Relaxed surfaces of Ca2Mn3O8 (C2/m)

Miller indices refer to the conventional cell with roughly a = 11.0 Å, b = 5.9 Å, c = 4.9 Å, beta = 109.7°. A slab's termination, or an adsorbate's site, needn't be the most stable one. Unless it was free, the lattice is the bulk crystal's, which may come from another functional.

A (100) slab with Mn3O4 beyond the crystal's formula (Ca10Mn18O44, net moment 4 μB), relaxed in r2SCAN:
72
Lattice="4.933 0 0 -0.0002 11.6452 0 0 0 30.0465" pbc="T T F"
Ca 2.983 11.625 7.944
O 0.165 0.005 8.591
O 2.218 1.857 8.689
O 0 5.892 8.736
O 2.163 9.807 8.673
O 4.68 2.93 8.847
O 4.706 8.698 8.838
Mn 0.712 1.454 9.686
Mn 0.659 10.181 9.736
Mn 0.537 4.464 9.795
Mn 0.437 7.194 9.83
Mn 3.103 8.759 9.857
Mn 3.19 2.808 9.962
O 1.434 0.033 10.63
O 4.079 1.533 10.838
O 1.479 2.92 10.757
O 1.259 5.85 10.791
O 1.437 8.679 10.769
O 3.97 7.421 10.922
O 4.152 10.156 10.901
O 3.864 4.131 10.991
Ca 3.036 5.808 12.2
Ca 3.084 11.623 12.176
Ca 0.018 2.916 12.688
Ca 0.013 8.754 12.667
O 1.617 0.003 14.013
O 4.021 1.298 13.968
O 1.899 2.924 13.952
O 4.033 4.533 14
O 1.624 5.83 14.043
O 4.025 7.126 13.998
O 1.891 8.732 13.957
O 4.019 10.348 13.988
Mn 4.932 0.006 15.015
Mn 2.464 1.519 15.016
Mn 2.471 4.312 15.032
Mn 0.001 5.829 15.035
Mn 2.468 7.342 15.034
Mn 2.461 10.135 15.019
O 3.309 0.008 16.007
O 3.316 5.826 16.038
O 0.9 10.355 16.05
O 0.907 1.304 16.052
O 3.042 2.909 16.093
O 0.913 4.525 16.062
O 0.912 7.121 16.083
O 3.033 8.747 16.098
Ca 4.919 2.931 17.383
Ca 4.914 8.738 17.362
Ca 1.848 5.8 17.874
Ca 1.896 11.63 17.85
O 0.963 1.597 19.128
O 0.781 4.332 19.149
O 1.068 9.953 19.059
O 0.852 7.355 19.212
O 3.674 0.027 19.259
O 3.496 2.856 19.281
O 3.453 8.742 19.293
O 3.498 5.854 19.42
Mn 1.741 8.63 20.088
Mn 4.496 1.371 20.22
Mn 1.83 2.935 20.194
Mn 4.273 4.358 20.314
Mn 4.394 10.286 20.256
Mn 4.219 7.276 20.363
O 0.227 2.874 21.212
O 0.251 8.752 21.203
O 4.93 0.068 21.315
O 2.77 3.983 21.378
O 2.713 7.679 21.361
O 4.768 5.826 21.458
Ca 1.949 5.801 22.106

A (100) slab with Mn3O2 beyond the crystal's formula (Ca10Mn18O42), relaxed in r2SCAN:
70
Lattice="4.933 0 0 -0.0002 11.6452 0 0 0 30.0465" pbc="T T F"
Ca 3.033 11.641 8.254
O 0.279 11.641 8.62
O 2.23 1.942 8.666
O 2.229 9.696 8.666
O 4.783 2.934 8.869
O 4.783 8.703 8.869
Mn 0.777 1.436 9.753
Mn 0.777 10.202 9.753
Mn 3.197 2.879 9.921
Mn 0.59 4.297 9.87
Mn 0.59 7.34 9.87
Mn 3.197 8.758 9.921
O 1.485 5.819 10.345
O 1.678 11.641 10.529
O 4.27 1.459 10.916
O 1.594 2.86 10.882
O 4.05 4.258 10.949
O 4.05 7.38 10.95
O 1.594 8.778 10.883
O 4.269 10.178 10.916
Ca 3.003 5.819 12.154
Ca 3.172 11.641 12.201
Ca 0.028 2.867 12.698
Ca 0.028 8.771 12.699
O 4.047 1.293 14.035
O 1.898 2.884 13.967
O 4 4.523 13.956
O 1.592 5.819 13.989
O 4 7.114 13.957
O 1.898 8.753 13.967
O 4.047 10.344 14.035
O 1.643 11.641 14.054
Mn 2.479 1.509 15.05
Mn 2.454 4.305 15.01
Mn 4.906 5.818 14.992
Mn 2.454 7.332 15.01
Mn 2.479 10.128 15.05
Mn 0.027 11.641 15.068
O 0.886 4.522 16.025
O 3.29 5.818 16.006
O 0.886 7.115 16.025
O 0.934 1.291 16.104
O 3.035 2.93 16.093
O 3.034 8.707 16.094
O 0.933 10.346 16.104
O 3.341 11.641 16.072
Ca 4.905 2.948 17.362
Ca 4.905 8.689 17.362
Ca 1.761 5.818 17.859
Ca 1.93 11.641 17.907
O 0.883 1.557 19.111
O 0.663 4.355 19.145
O 0.663 7.281 19.145
O 0.883 10.079 19.111
O 3.339 2.955 19.178
O 3.339 8.682 19.178
O 3.254 5.818 19.532
O 3.448 11.641 19.716
Mn 1.736 2.935 20.14
Mn 1.736 8.701 20.139
Mn 4.342 1.517 20.19
Mn 4.343 10.119 20.19
Mn 4.156 4.379 20.307
Mn 4.156 7.258 20.307
O 0.15 2.881 21.191
O 0.15 8.756 21.191
O 2.703 3.873 21.394
O 4.653 5.818 21.44
O 2.704 7.764 21.394
Ca 1.899 5.818 21.806

A (100) slab with Mn3O8 beyond the crystal's formula (Ca14Mn24O64), relaxed in r2SCAN:
102
Lattice="9.866 0 0 -0.0002 11.6452 0 0 0 24.8631" pbc="T T F"
Ca 2.985 0.009 7.789
Ca 2.89 5.811 7.783
O 0.359 5.807 8.571
O 7.003 7.7 8.632
O 7.015 3.935 8.653
O 4.941 5.806 8.662
O 0.082 0.011 8.799
O 4.915 0.007 8.822
Ca 8.048 5.822 8.812
O 2.271 7.531 8.823
O 9.666 8.753 8.836
O 7.078 10.096 8.843
O 7.09 1.542 8.864
O 4.676 2.822 8.895
O 9.686 2.887 8.863
O 2.291 4.11 8.867
O 4.666 8.816 8.862
O 2.211 10.086 8.948
O 2.231 1.554 8.994
Mn 5.536 4.346 9.724
Mn 5.523 7.296 9.71
Mn 5.581 1.39 9.845
Mn 8.062 2.877 9.805
Mn 0.723 4.377 9.775
Mn 0.713 7.265 9.75
Mn 8.046 8.761 9.784
Mn 5.564 10.242 9.832
Mn 0.594 10.256 9.828
Mn 0.605 1.382 9.854
Mn 3.117 2.865 9.94
Mn 3.102 8.776 9.898
O 6.333 5.825 10.588
O 8.874 7.301 10.647
O 8.885 4.336 10.673
O 6.416 2.928 10.828
O 1.247 5.831 10.829
O 6.384 8.709 10.798
O 8.908 1.656 10.906
O 1.458 2.959 10.903
O 4.076 4.229 10.911
O 4.046 7.407 10.868
O 1.441 8.687 10.857
O 4.031 10.038 10.947
O 8.894 9.987 10.878
O 6.148 11.634 10.912
O 4.059 1.608 10.991
O 1.116 11.63 10.989
Ca 3.062 0.004 12.185
Ca 3.078 5.811 12.152
Ca 7.979 5.818 12.19
Ca 8.041 11.643 12.182
Ca 0.01 2.92 12.712
Ca 4.974 2.913 12.674
Ca 0.025 8.727 12.678
Ca 4.912 8.732 12.681
O 8.894 7.123 13.873
O 1.971 8.746 13.875
O 8.922 10.338 13.918
O 1.646 0.043 14.007
O 8.907 1.324 13.997
O 1.84 2.899 14.035
O 8.877 4.502 13.953
O 1.629 5.772 13.961
O 6.537 5.802 14.036
O 4.045 7.075 13.958
O 6.806 8.742 13.952
O 4.059 10.389 13.987
O 6.569 0.021 14.066
O 4.079 1.43 14.218
O 4.068 4.395 14.192
O 6.62 2.905 14.276
Mn 9.836 5.866 14.924
Mn 2.482 7.349 15.011
Mn 7.372 7.341 15.019
Mn 2.493 10.12 15.036
Mn 7.389 10.134 15.032
Mn 9.851 11.6 14.967
Mn 2.374 1.465 15.114
Mn 2.364 4.353 15.089
Mn 7.416 4.384 15.14
Mn 4.891 5.854 15.06
Mn 4.907 11.614 15.08
Mn 7.431 1.434 15.154
O 0.855 7.177 15.87
O 0.875 10.289 15.916
O 0.816 1.2 16.041
O 0.795 4.621 15.997
O 3.267 5.844 16.001
O 8.276 5.909 15.969
O 5.863 7.189 15.999
O 8.038 8.723 16.042
O 5.875 10.28 16.021
O 3.287 11.623 16.029
O 8.287 11.559 16.002
Ca 4.905 2.908 16.052
O 3.005 8.719 16.066
O 5.95 1.031 16.232
O 8.012 2.925 16.202
O 5.938 4.795 16.211
O 2.728 2.924 16.293
Ca 0.197 2.92 17.081
Ca 0.101 8.722 17.075

A (100) slab with O6 beyond the crystal's formula (Ca16Mn24O70, net moment 0.5 μB), relaxed in r2SCAN:
110
Lattice="4.933 0 0 -0.0003 23.2903 0 0 0 28.4944" pbc="T T F"
O 3.856 20.177 7.76
O 3.069 21.353 7.92
O 3.048 19.026 7.972
Ca 1.275 20.228 8.964
Ca 3.122 23.154 9.452
Ca 3.116 17.325 9.615
O 0.299 5.853 10.234
O 2.184 3.963 10.346
Ca 3.052 5.904 10.295
O 2.119 7.84 10.375
O 4.728 2.774 10.507
O 0.078 23.177 10.527
O 2.238 1.428 10.634
O 4.69 8.886 10.617
O 2.156 21.577 10.65
O 2.139 10.216 10.723
O 4.904 11.732 10.745
O 0.084 17.412 10.67
O 2.161 18.994 10.711
O 4.695 20.294 10.715
O 2.195 15.775 10.823
O 2.168 13.235 10.901
O 4.721 14.56 10.873
Mn 0.686 4.359 11.338
Mn 0.666 7.351 11.399
Mn 3.119 2.833 11.476
Mn 0.644 1.381 11.551
Mn 3.096 8.836 11.597
Mn 0.6 10.315 11.626
Mn 3.082 20.307 11.732
Mn 0.613 21.84 11.699
Mn 0.638 13.032 11.759
Mn 0.65 15.992 11.808
Mn 0.611 18.803 11.773
Mn 3.119 14.536 11.869
O 4.003 4.313 12.348
O 1.408 5.831 12.283
O 3.968 7.326 12.365
O 1.463 2.914 12.483
O 4.033 1.639 12.631
O 1.441 8.675 12.586
O 3.967 10.012 12.727
O 1.448 20.345 12.716
O 3.977 21.629 12.714
O 1.172 23.252 12.711
O 1.131 11.608 12.845
O 3.97 19.031 12.78
O 4.013 13.27 12.895
O 1.483 14.597 12.876
O 4.029 15.86 12.881
O 1.21 17.472 12.853
Ca 3.079 5.824 13.831
Ca 3.109 0.034 13.914
Ca 3.069 11.629 14.053
Ca 3.071 17.42 14.164
Ca 0.015 2.961 14.329
Ca 0.017 8.752 14.439
Ca 4.91 20.348 14.579
Ca 0.007 14.557 14.661
O 1.876 2.91 15.639
O 3.99 4.522 15.611
O 1.603 5.785 15.617
O 4.006 7.112 15.598
O 1.955 8.773 15.647
O 4.049 1.351 15.713
O 1.637 0.037 15.777
O 4.052 10.369 15.765
O 1.914 20.42 15.782
O 4.041 22.043 15.779
O 1.645 11.707 15.906
O 3.986 18.743 15.862
O 1.623 17.467 16.01
O 4.051 13.055 16.127
O 4.016 16.068 16.144
O 1.678 14.551 16.209
Mn 4.9 5.845 16.623
Mn 2.475 1.579 16.72
Mn 2.436 4.389 16.684
Mn 2.447 7.35 16.733
Mn 0.004 0.074 16.761
Mn 2.473 21.832 16.794
Mn 2.486 10.067 16.866
Mn 4.923 11.545 16.895
Mn 2.442 19.001 16.942
Mn 4.901 17.549 17.016
Mn 2.42 13.031 17.093
Mn 2.4 16.022 17.154
O 3.298 5.822 17.619
O 0.918 7.146 17.592
O 0.891 4.606 17.668
O 3.115 8.65 17.747
O 3.324 0.088 17.778
O 0.925 1.388 17.782
O 3.002 2.97 17.823
O 0.947 10.166 17.769
O 0.93 22.096 17.844
O 3.329 11.496 17.875
O 0.848 18.954 17.858
O 3.291 17.608 17.985
O 3.008 20.495 17.965
O 0.967 12.541 18.117
O 0.902 16.419 18.147
Ca 0.034 14.477 18.198
O 2.787 14.528 18.259
Ca 4.902 3.057 18.879
Ca 4.896 20.518 19.041
Ca 1.811 0.154 19.529
O 0.037 1.354 20.52
O 0.019 22.317 20.575
O 4.163 0.202 20.731
